Relaxed structures from a DFT study of EtSH adsorbed on bare Ta(110)

They can include metastable forms and reference structures, such as a clean host or a free molecule. Learned potentials proposed many of the starting structures, and made any amorphous part.

A slab (C2H6STa64), relaxed in r2SCAN+rVV10 with the first 32 atoms held:
73
Lattice="11.4097 0 0 -3.8032 10.7572 0 0 0 28" pbc="T T F"
Ta 0.951 1.345 5
Ta 3.803 1.345 5
Ta 6.656 1.345 5
Ta 9.508 1.345 5
Ta 0 4.034 5
Ta 2.852 4.034 5
Ta 5.705 4.034 5
Ta 8.557 4.034 5
Ta -0.951 6.723 5
Ta 1.902 6.723 5
Ta 4.754 6.723 5
Ta 7.606 6.723 5
Ta -1.902 9.412 5
Ta 0.951 9.412 5
Ta 3.803 9.412 5
Ta 6.656 9.412 5
Ta 0 0 7.329
Ta 2.852 0 7.329
Ta 5.705 0 7.329
Ta 8.557 0 7.329
Ta -0.951 2.689 7.329
Ta 1.902 2.689 7.329
Ta 4.754 2.689 7.329
Ta 7.606 2.689 7.329
Ta -1.902 5.379 7.329
Ta 0.951 5.379 7.329
Ta 3.803 5.379 7.329
Ta 6.656 5.379 7.329
Ta -2.852 8.068 7.329
Ta 0 8.068 7.329
Ta 2.852 8.068 7.329
Ta 5.705 8.068 7.329
Ta 0.949 1.345 9.639
Ta 3.801 1.347 9.648
Ta 6.662 1.345 9.644
Ta 9.511 1.346 9.643
Ta -0.013 4.038 9.645
Ta 8.556 4.031 9.644
Ta 4.767 6.72 9.643
Ta 7.608 6.726 9.644
Ta -1.908 9.412 9.644
Ta 0.952 9.41 9.649
Ta 3.806 9.413 9.636
Ta 6.653 9.411 9.643
Ta 2.852 4.033 9.674
Ta 5.71 4.032 9.652
Ta -0.956 6.726 9.653
Ta 1.901 6.724 9.669
Ta 0.001 0.007 11.884
Ta 2.847 0.009 11.884
Ta 1.925 2.648 11.875
Ta -0.952 2.703 11.886
Ta 4.795 2.665 11.885
Ta 7.637 2.673 11.888
Ta 6.669 5.381 11.893
Ta 9.493 5.377 11.893
Ta -0.042 8.091 11.891
Ta 2.826 8.108 11.866
Ta 5.702 8.053 11.886
Ta 8.528 8.085 11.889
Ta 1.91 10.749 11.884
Ta 4.753 10.75 11.884
Ta 0.882 5.397 11.954
Ta 3.871 5.365 11.955
S 2.38 5.386 13.959
H 2.227 7.615 14.721
H 2.471 4.356 14.847
C 2.379 6.682 15.275
H 4.522 6.85 15.406
H 1.492 6.497 15.885
C 3.668 6.671 16.063
H 3.817 5.716 16.571
H 3.645 7.456 16.821

A slab (C2H6STa64), relaxed in r2SCAN+rVV10 with the first 32 atoms held:
73
Lattice="11.4097 0 0 -3.8032 10.7572 0 0 0 28" pbc="T T F"
Ta 0.951 1.345 5
Ta 3.803 1.345 5
Ta 6.656 1.345 5
Ta 9.508 1.345 5
Ta 0 4.034 5
Ta 2.852 4.034 5
Ta 5.705 4.034 5
Ta 8.557 4.034 5
Ta -0.951 6.723 5
Ta 1.902 6.723 5
Ta 4.754 6.723 5
Ta 7.606 6.723 5
Ta -1.902 9.412 5
Ta 0.951 9.412 5
Ta 3.803 9.412 5
Ta 6.656 9.412 5
Ta 0 0 7.329
Ta 2.852 0 7.329
Ta 5.705 0 7.329
Ta 8.557 0 7.329
Ta -0.951 2.689 7.329
Ta 1.902 2.689 7.329
Ta 4.754 2.689 7.329
Ta 7.606 2.689 7.329
Ta -1.902 5.379 7.329
Ta 0.951 5.379 7.329
Ta 3.803 5.379 7.329
Ta 6.656 5.379 7.329
Ta -2.852 8.068 7.329
Ta 0 8.068 7.329
Ta 2.852 8.068 7.329
Ta 5.705 8.068 7.329
Ta 0.949 1.347 9.64
Ta 3.801 1.342 9.643
Ta 6.659 1.346 9.644
Ta 9.508 1.341 9.642
Ta -0.001 4.031 9.64
Ta 2.862 4.023 9.646
Ta 8.559 4.029 9.643
Ta -0.951 6.722 9.649
Ta 7.603 6.724 9.649
Ta -1.905 9.419 9.644
Ta 3.802 9.426 9.637
Ta 6.65 9.413 9.639
Ta 5.71 4.028 9.652
Ta 1.901 6.723 9.676
Ta 4.758 6.728 9.671
Ta 0.949 9.415 9.652
Ta 2.831 0.026 11.889
Ta 5.7 0.013 11.892
Ta -0.944 2.692 11.885
Ta 1.915 2.685 11.882
Ta 4.759 2.67 11.896
Ta 7.631 2.671 11.889
Ta 3.842 5.318 11.945
Ta 6.692 5.343 11.886
Ta -1.89 5.377 11.885
Ta 0.906 5.379 11.878
Ta -0.048 8.1 11.882
Ta 2.815 8.129 11.948
Ta 5.736 8.065 11.897
Ta 8.543 8.072 11.878
Ta 4.742 10.751 11.887
Ta 7.598 10.753 11.88
S 3.028 6.617 13.915
H 1.909 6.273 14.623
H 5.365 8.361 14.643
H 5.984 6.686 14.658
C 5.387 7.419 15.211
C 4 6.918 15.49
H 3.996 5.958 16.008
H 3.399 7.643 16.038
H 5.906 7.624 16.149

A slab (C2H6STa64), relaxed in r2SCAN+rVV10 with the first 32 atoms held:
73
Lattice="11.4097 0 0 -3.8032 10.7572 0 0 0 28" pbc="T T F"
Ta 0.951 1.345 5
Ta 3.803 1.345 5
Ta 6.656 1.345 5
Ta 9.508 1.345 5
Ta 0 4.034 5
Ta 2.852 4.034 5
Ta 5.705 4.034 5
Ta 8.557 4.034 5
Ta -0.951 6.723 5
Ta 1.902 6.723 5
Ta 4.754 6.723 5
Ta 7.606 6.723 5
Ta -1.902 9.412 5
Ta 0.951 9.412 5
Ta 3.803 9.412 5
Ta 6.656 9.412 5
Ta 0 0 7.329
Ta 2.852 0 7.329
Ta 5.705 0 7.329
Ta 8.557 0 7.329
Ta -0.951 2.689 7.329
Ta 1.902 2.689 7.329
Ta 4.754 2.689 7.329
Ta 7.606 2.689 7.329
Ta -1.902 5.379 7.329
Ta 0.951 5.379 7.329
Ta 3.803 5.379 7.329
Ta 6.656 5.379 7.329
Ta -2.852 8.068 7.329
Ta 0 8.068 7.329
Ta 2.852 8.068 7.329
Ta 5.705 8.068 7.329
Ta 0.954 1.346 9.643
Ta 3.802 1.345 9.639
Ta 6.653 1.347 9.648
Ta 9.514 1.346 9.644
Ta -0.001 4.031 9.644
Ta 2.839 4.038 9.644
Ta -0.949 6.726 9.645
Ta 7.619 6.72 9.643
Ta -1.904 9.411 9.643
Ta 0.944 9.412 9.644
Ta 3.804 9.411 9.649
Ta 6.658 9.413 9.636
Ta 5.704 4.033 9.674
Ta 8.562 4.032 9.652
Ta 1.897 6.726 9.653
Ta 4.753 6.725 9.669
Ta 2.853 0.007 11.884
Ta 5.699 0.009 11.884
Ta 4.777 2.648 11.875
Ta -0.921 2.673 11.888
Ta 1.901 2.703 11.886
Ta 7.647 2.665 11.885
Ta -1.888 5.381 11.893
Ta 0.936 5.376 11.893
Ta -0.029 8.085 11.889
Ta 2.81 8.092 11.891
Ta 5.679 8.109 11.866
Ta 8.555 8.053 11.886
Ta 4.762 10.749 11.884
Ta 7.605 10.749 11.885
Ta 3.734 5.397 11.953
Ta 6.722 5.364 11.955
S 5.23 5.398 13.958
H 5.081 7.63 14.706
H 5.32 4.372 14.852
C 5.224 6.7 15.268
H 7.367 6.861 15.421
H 4.33 6.523 15.87
C 6.505 6.689 16.069
H 6.644 5.739 16.587
H 6.475 7.481 16.821

A slab (C2H6STa64), relaxed in r2SCAN+rVV10 with the first 32 atoms held:
73
Lattice="11.4097 0 0 -3.8032 10.7572 0 0 0 28" pbc="T T F"
Ta 0.951 1.345 5
Ta 3.803 1.345 5
Ta 6.656 1.345 5
Ta 9.508 1.345 5
Ta 0 4.034 5
Ta 2.852 4.034 5
Ta 5.705 4.034 5
Ta 8.557 4.034 5
Ta -0.951 6.723 5
Ta 1.902 6.723 5
Ta 4.754 6.723 5
Ta 7.606 6.723 5
Ta -1.902 9.412 5
Ta 0.951 9.412 5
Ta 3.803 9.412 5
Ta 6.656 9.412 5
Ta 0 0 7.329
Ta 2.852 0 7.329
Ta 5.705 0 7.329
Ta 8.557 0 7.329
Ta -0.951 2.689 7.329
Ta 1.902 2.689 7.329
Ta 4.754 2.689 7.329
Ta 7.606 2.689 7.329
Ta -1.902 5.379 7.329
Ta 0.951 5.379 7.329
Ta 3.803 5.379 7.329
Ta 6.656 5.379 7.329
Ta -2.852 8.068 7.329
Ta 0 8.068 7.329
Ta 2.852 8.068 7.329
Ta 5.705 8.068 7.329
Ta 0.944 1.339 9.637
Ta 3.785 1.31 9.59
Ta 9.505 1.348 9.649
Ta -0.937 6.728 9.621
Ta 1.904 6.727 9.645
Ta 7.623 6.746 9.614
Ta -1.9 9.408 9.643
Ta 0.954 9.404 9.638
Ta 6.651 9.418 9.64
Ta 6.652 1.354 9.666
Ta 0.002 4.035 9.662
Ta 2.854 4.031 9.66
Ta 5.702 4.04 9.681
Ta 8.551 4.031 9.664
Ta 4.752 6.73 9.66
Ta 3.801 9.419 9.653
Ta 8.572 0.039 11.895
Ta 4.632 2.505 11.899
Ta -0.931 2.637 11.89
Ta 1.867 2.702 11.875
Ta -1.849 5.362 11.882
Ta 0.97 5.413 11.903
Ta 3.797 5.388 11.944
Ta 6.741 5.522 11.942
Ta -2.852 8.084 11.89
Ta -0.01 8.052 11.879
Ta 2.823 8.064 11.901
Ta 5.669 8.111 11.889
Ta -0.942 10.748 11.89
Ta 1.939 10.729 11.883
Ta 7.61 10.732 11.885
Ta 7.58 2.742 11.991
H 8.173 4.478 12.946
S 5.512 4.092 13.483
C 5.491 4.123 15.332
H 4.167 5.823 15.483
H 5.884 6.239 15.515
H 4.759 3.365 15.612
H 6.487 3.792 15.63
C 5.147 5.503 15.842
H 5.126 5.492 16.933

A slab (C2H6STa64), relaxed in r2SCAN+rVV10 with the first 32 atoms held:
73
Lattice="11.4097 0 0 -3.8032 10.7572 0 0 0 28" pbc="T T F"
Ta 0.951 1.345 5
Ta 3.803 1.345 5
Ta 6.656 1.345 5
Ta 9.508 1.345 5
Ta 0 4.034 5
Ta 2.852 4.034 5
Ta 5.705 4.034 5
Ta 8.557 4.034 5
Ta -0.951 6.723 5
Ta 1.902 6.723 5
Ta 4.754 6.723 5
Ta 7.606 6.723 5
Ta -1.902 9.412 5
Ta 0.951 9.412 5
Ta 3.803 9.412 5
Ta 6.656 9.412 5
Ta 0 0 7.329
Ta 2.852 0 7.329
Ta 5.705 0 7.329
Ta 8.557 0 7.329
Ta -0.951 2.689 7.329
Ta 1.902 2.689 7.329
Ta 4.754 2.689 7.329
Ta 7.606 2.689 7.329
Ta -1.902 5.379 7.329
Ta 0.951 5.379 7.329
Ta 3.803 5.379 7.329
Ta 6.656 5.379 7.329
Ta -2.852 8.068 7.329
Ta 0 8.068 7.329
Ta 2.852 8.068 7.329
Ta 5.705 8.068 7.329
Ta 0.948 1.347 9.649
Ta 3.809 1.337 9.644
Ta 9.5 1.355 9.629
Ta -0.013 4.038 9.629
Ta 2.829 4.001 9.594
Ta 8.556 4.035 9.648
Ta -0.953 6.722 9.65
Ta -1.893 9.41 9.644
Ta 6.678 9.445 9.596
Ta 6.656 1.347 9.651
Ta 5.705 4.037 9.659
Ta 1.91 6.723 9.668
Ta 4.761 6.719 9.671
Ta 7.604 6.722 9.659
Ta 0.95 9.413 9.661
Ta 3.807 9.405 9.668
Ta 2.808 0.032 11.871
Ta 8.538 0.037 11.876
Ta 11.39 0.01 11.9
Ta 1.887 2.705 11.9
Ta 4.79 2.658 11.88
Ta 7.622 2.703 11.898
Ta 10.45 2.695 11.877
Ta 3.692 5.197 11.904
Ta 0.909 5.385 11.875
Ta 6.642 5.39 11.943
Ta 9.502 5.359 11.899
Ta -2.812 8.044 11.879
Ta 0.019 8.1 11.929
Ta 5.838 8.23 11.907
Ta 1.877 10.728 11.93
Ta 2.897 8.038 11.965
H 1.497 9.025 12.992
S 4.76 6.714 13.452
C 4.759 6.712 15.301
H 2.767 5.903 15.511
H 2.832 7.67 15.491
H 5.283 5.797 15.579
H 5.36 7.578 15.582
C 3.346 6.769 15.835
H 3.369 6.784 16.926

A slab (C2H6STa64), relaxed in r2SCAN+rVV10 with the first 32 atoms held:
73
Lattice="11.4097 0 0 -3.8032 10.7572 0 0 0 28" pbc="T T F"
Ta 0.951 1.345 5
Ta 3.803 1.345 5
Ta 6.656 1.345 5
Ta 9.508 1.345 5
Ta 0 4.034 5
Ta 2.852 4.034 5
Ta 5.705 4.034 5
Ta 8.557 4.034 5
Ta -0.951 6.723 5
Ta 1.902 6.723 5
Ta 4.754 6.723 5
Ta 7.606 6.723 5
Ta -1.902 9.412 5
Ta 0.951 9.412 5
Ta 3.803 9.412 5
Ta 6.656 9.412 5
Ta 0 0 7.329
Ta 2.852 0 7.329
Ta 5.705 0 7.329
Ta 8.557 0 7.329
Ta -0.951 2.689 7.329
Ta 1.902 2.689 7.329
Ta 4.754 2.689 7.329
Ta 7.606 2.689 7.329
Ta -1.902 5.379 7.329
Ta 0.951 5.379 7.329
Ta 3.803 5.379 7.329
Ta 6.656 5.379 7.329
Ta -2.852 8.068 7.329
Ta 0 8.068 7.329
Ta 2.852 8.068 7.329
Ta 5.705 8.068 7.329
Ta 0.928 1.313 9.596
Ta 9.5 1.347 9.644
Ta 8.559 4.035 9.65
Ta -0.95 6.723 9.647
Ta 7.619 6.72 9.629
Ta 4.777 6.755 9.595
Ta -1.894 9.402 9.629
Ta 3.798 9.42 9.644
Ta 6.659 9.41 9.649
Ta 6.657 1.344 9.661
Ta 3.8 1.352 9.668
Ta 0.003 4.035 9.658
Ta 2.847 4.038 9.671
Ta 5.697 4.034 9.668
Ta 1.901 6.72 9.658
Ta 0.95 9.411 9.65
Ta 5.73 0.028 11.93
Ta 1.768 2.527 11.907
Ta 7.589 2.657 11.93
Ta 10.419 2.713 11.878
Ta -1.894 5.398 11.897
Ta 0.967 5.368 11.943
Ta 6.698 5.372 11.875
Ta 3.912 5.558 11.906
Ta -2.843 8.061 11.877
Ta -0.016 8.054 11.897
Ta 2.817 8.097 11.879
Ta 5.72 8.052 11.9
Ta -3.783 10.748 11.9
Ta -0.931 10.72 11.875
Ta 4.8 10.725 11.871
Ta 4.714 2.718 11.967
H 6.113 1.728 12.993
S 2.864 4.027 13.456
C 2.796 4.086 15.305
H 0.658 4.378 15.424
H 1.596 5.88 15.394
H 2.789 3.042 15.619
H 3.735 4.553 15.603
C 1.579 4.854 15.767
H 1.561 4.889 16.858

A slab (C2H6STa64), relaxed in rev-vdW-DF2 with the first 32 atoms held:
73
Lattice="11.4314 0 0 -3.8105 10.7776 0 0 0 28.0532" pbc="T T F"
Ta 0.953 1.348 5.01
Ta 3.81 1.348 5.01
Ta 6.669 1.348 5.01
Ta 9.526 1.348 5.01
Ta 0 4.042 5.01
Ta 2.857 4.042 5.01
Ta 5.716 4.042 5.01
Ta 8.573 4.042 5.01
Ta -0.953 6.736 5.01
Ta 1.906 6.736 5.01
Ta 4.763 6.736 5.01
Ta 7.621 6.736 5.01
Ta -1.906 9.43 5.01
Ta 0.953 9.43 5.01
Ta 3.81 9.43 5.01
Ta 6.669 9.43 5.01
Ta 0 0 7.343
Ta 2.857 0 7.343
Ta 5.716 0 7.343
Ta 8.573 0 7.343
Ta -0.953 2.694 7.343
Ta 1.906 2.694 7.343
Ta 4.763 2.694 7.343
Ta 7.621 2.694 7.343
Ta -1.906 5.389 7.343
Ta 0.953 5.389 7.343
Ta 3.81 5.389 7.343
Ta 6.669 5.389 7.343
Ta -2.857 8.083 7.343
Ta 0 8.083 7.343
Ta 2.857 8.083 7.343
Ta 5.716 8.083 7.343
Ta 0.954 1.35 9.662
Ta 3.809 1.345 9.664
Ta 6.67 1.35 9.664
Ta 9.525 1.345 9.662
Ta 0 4.04 9.654
Ta 2.869 4.031 9.663
Ta 5.717 4.039 9.672
Ta 8.574 4.037 9.662
Ta -0.95 6.735 9.667
Ta 1.905 6.736 9.688
Ta 4.763 6.736 9.693
Ta 7.618 6.737 9.666
Ta -1.906 9.436 9.662
Ta 0.951 9.433 9.671
Ta 3.8 9.441 9.662
Ta 6.668 9.43 9.658
Ta 2.833 0.02 11.906
Ta 5.714 0.008 11.909
Ta -0.946 2.7 11.9
Ta 1.92 2.702 11.904
Ta 4.766 2.685 11.911
Ta 7.648 2.673 11.906
Ta -1.896 5.383 11.902
Ta 0.907 5.401 11.883
Ta 6.699 5.364 11.906
Ta -0.029 8.111 11.909
Ta 5.763 8.074 11.891
Ta 8.567 8.086 11.902
Ta 4.748 10.771 11.902
Ta 7.615 10.773 11.899
Ta 3.852 5.329 11.978
Ta 2.812 8.141 11.973
S 3.306 6.727 13.99
H 1.218 5.882 14.746
H 4.295 7.033 14.898
C 2.038 6.369 15.303
H 1.137 8.338 15.3
H 2.501 5.626 15.971
C 1.586 7.628 16.012
H 2.425 8.129 16.517
H 0.831 7.378 16.773

A slab (C2H6STa64), relaxed in vdW-DF2 with the first 32 atoms held:
73
Lattice="11.7143 0 0 -3.9048 11.0444 0 0 0 28.7476" pbc="T T F"
Ta 0.976 1.381 5.134
Ta 3.905 1.381 5.134
Ta 6.834 1.381 5.134
Ta 9.762 1.381 5.134
Ta 0 4.142 5.134
Ta 2.928 4.142 5.134
Ta 5.857 4.142 5.134
Ta 8.786 4.142 5.134
Ta -0.976 6.902 5.134
Ta 1.953 6.902 5.134
Ta 4.881 6.902 5.134
Ta 7.809 6.902 5.134
Ta -1.953 9.663 5.134
Ta 0.976 9.663 5.134
Ta 3.905 9.663 5.134
Ta 6.834 9.663 5.134
Ta 0 0 7.525
Ta 2.928 0 7.525
Ta 5.857 0 7.525
Ta 8.786 0 7.525
Ta -0.976 2.761 7.525
Ta 1.953 2.761 7.525
Ta 4.881 2.761 7.525
Ta 7.809 2.761 7.525
Ta -1.953 5.523 7.525
Ta 0.976 5.523 7.525
Ta 3.905 5.523 7.525
Ta 6.834 5.523 7.525
Ta -2.928 8.283 7.525
Ta 0 8.283 7.525
Ta 2.928 8.283 7.525
Ta 5.857 8.283 7.525
Ta 0.978 1.383 9.902
Ta 3.903 1.379 9.902
Ta 6.835 1.383 9.902
Ta 9.76 1.38 9.901
Ta -0.002 4.139 9.889
Ta 2.939 4.133 9.903
Ta 5.856 4.141 9.91
Ta 8.784 4.137 9.899
Ta -0.973 6.901 9.905
Ta 1.952 6.906 9.93
Ta 4.879 6.899 9.937
Ta 7.806 6.905 9.905
Ta -1.952 9.67 9.899
Ta 0.976 9.666 9.909
Ta 3.893 9.673 9.902
Ta 6.835 9.666 9.893
Ta 2.901 0.02 12.192
Ta 5.857 0.002 12.199
Ta 7.838 2.741 12.192
Ta -0.97 2.768 12.189
Ta 1.971 2.77 12.193
Ta 4.88 2.76 12.2
Ta -1.949 5.514 12.192
Ta 0.913 5.528 12.162
Ta 6.856 5.497 12.192
Ta -2.929 8.289 12.191
Ta -0.021 8.311 12.195
Ta 5.924 8.282 12.168
Ta 4.861 11.04 12.19
Ta 7.804 11.038 12.189
Ta 3.944 5.452 12.278
Ta 2.882 8.355 12.269
S 3.429 6.918 14.376
H 4.446 7.229 15.239
H 1.34 6.118 15.264
C 2.177 6.599 15.773
H 1.294 8.584 15.789
H 2.66 5.877 16.433
C 1.77 7.887 16.483
H 2.631 8.384 16.936
H 1.056 7.657 17.279

A slab (C2H6STa64), relaxed in rev-vdW-DF2 with the first 32 atoms held:
73
Lattice="11.4314 0 0 -3.8105 10.7776 0 0 0 28.0532" pbc="T T F"
Ta 0.953 1.348 5.01
Ta 3.81 1.348 5.01
Ta 6.669 1.348 5.01
Ta 9.526 1.348 5.01
Ta 0 4.042 5.01
Ta 2.857 4.042 5.01
Ta 5.716 4.042 5.01
Ta 8.573 4.042 5.01
Ta -0.953 6.736 5.01
Ta 1.906 6.736 5.01
Ta 4.763 6.736 5.01
Ta 7.621 6.736 5.01
Ta -1.906 9.43 5.01
Ta 0.953 9.43 5.01
Ta 3.81 9.43 5.01
Ta 6.669 9.43 5.01
Ta 0 0 7.343
Ta 2.857 0 7.343
Ta 5.716 0 7.343
Ta 8.573 0 7.343
Ta -0.953 2.694 7.343
Ta 1.906 2.694 7.343
Ta 4.763 2.694 7.343
Ta 7.621 2.694 7.343
Ta -1.906 5.389 7.343
Ta 0.953 5.389 7.343
Ta 3.81 5.389 7.343
Ta 6.669 5.389 7.343
Ta -2.857 8.083 7.343
Ta 0 8.083 7.343
Ta 2.857 8.083 7.343
Ta 5.716 8.083 7.343
Ta 9.518 1.358 9.649
Ta -0.013 4.046 9.649
Ta 2.833 4.008 9.611
Ta 6.692 9.464 9.613
Ta 0.949 1.35 9.667
Ta 3.817 1.339 9.663
Ta 6.668 1.349 9.667
Ta 5.715 4.045 9.68
Ta 8.57 4.044 9.67
Ta -0.954 6.736 9.666
Ta 1.915 6.735 9.688
Ta 4.769 6.732 9.689
Ta 7.618 6.736 9.679
Ta -1.895 9.427 9.663
Ta 0.955 9.43 9.683
Ta 3.814 9.422 9.688
Ta 2.817 0.029 11.892
Ta 8.555 0.033 11.897
Ta 11.415 0.013 11.918
Ta 1.888 2.707 11.918
Ta 4.795 2.665 11.899
Ta 7.63 2.708 11.914
Ta 10.469 2.701 11.894
Ta 3.698 5.207 11.923
Ta 0.915 5.396 11.896
Ta 9.519 5.376 11.915
Ta -2.82 8.064 11.898
Ta 0.018 8.114 11.948
Ta 5.848 8.248 11.926
Ta 1.883 10.751 11.949
Ta 6.655 5.399 11.963
Ta 2.903 8.053 11.987
H 1.502 9.041 13.02
S 4.768 6.729 13.484
C 4.758 6.732 15.348
H 2.813 7.678 15.534
H 5.297 5.816 15.63
H 2.765 5.897 15.554
H 5.355 7.611 15.629
C 3.34 6.776 15.88
H 3.36 6.791 16.98

A slab (C2H6STa64), relaxed in vdW-DF2 with the first 32 atoms held:
73
Lattice="11.7143 0 0 -3.9048 11.0444 0 0 0 28.7476" pbc="T T F"
Ta 0.976 1.381 5.134
Ta 3.905 1.381 5.134
Ta 6.834 1.381 5.134
Ta 9.762 1.381 5.134
Ta 0 4.142 5.134
Ta 2.928 4.142 5.134
Ta 5.857 4.142 5.134
Ta 8.786 4.142 5.134
Ta -0.976 6.902 5.134
Ta 1.953 6.902 5.134
Ta 4.881 6.902 5.134
Ta 7.809 6.902 5.134
Ta -1.953 9.663 5.134
Ta 0.976 9.663 5.134
Ta 3.905 9.663 5.134
Ta 6.834 9.663 5.134
Ta 0 0 7.525
Ta 2.928 0 7.525
Ta 5.857 0 7.525
Ta 8.786 0 7.525
Ta -0.976 2.761 7.525
Ta 1.953 2.761 7.525
Ta 4.881 2.761 7.525
Ta 7.809 2.761 7.525
Ta -1.953 5.523 7.525
Ta 0.976 5.523 7.525
Ta 3.905 5.523 7.525
Ta 6.834 5.523 7.525
Ta -2.928 8.283 7.525
Ta 0 8.283 7.525
Ta 2.928 8.283 7.525
Ta 5.857 8.283 7.525
Ta 0.973 1.383 9.909
Ta 3.911 1.373 9.899
Ta 6.832 1.383 9.908
Ta 9.755 1.392 9.885
Ta -0.013 4.145 9.885
Ta 2.905 4.11 9.85
Ta 5.855 4.146 9.919
Ta 8.781 4.145 9.905
Ta -0.979 6.903 9.907
Ta 1.963 6.901 9.925
Ta 4.886 6.899 9.933
Ta 7.805 6.904 9.919
Ta -1.943 9.661 9.899
Ta 0.978 9.663 9.918
Ta 3.91 9.655 9.925
Ta 6.855 9.696 9.852
Ta 2.88 0.034 12.174
Ta 8.766 0.037 12.181
Ta 11.686 0 12.206
Ta 4.912 2.727 12.186
Ta 1.943 2.789 12.207
Ta 7.819 2.78 12.202
Ta 10.73 2.766 12.18
Ta 3.785 5.336 12.225
Ta 0.934 5.529 12.181
Ta 6.841 5.518 12.241
Ta 9.748 5.507 12.202
Ta -2.885 8.266 12.185
Ta 0.023 8.319 12.237
Ta 5.992 8.456 12.227
Ta 1.926 11.011 12.238
Ta 2.96 8.264 12.261
H 1.549 9.258 13.312
S 4.878 6.902 13.841
C 4.869 6.915 15.749
H 5.249 5.932 16.03
H 2.763 6.42 15.989
H 5.592 7.683 16.019
H 3.097 8.16 15.957
C 3.471 7.191 16.298
H 3.508 7.206 17.39
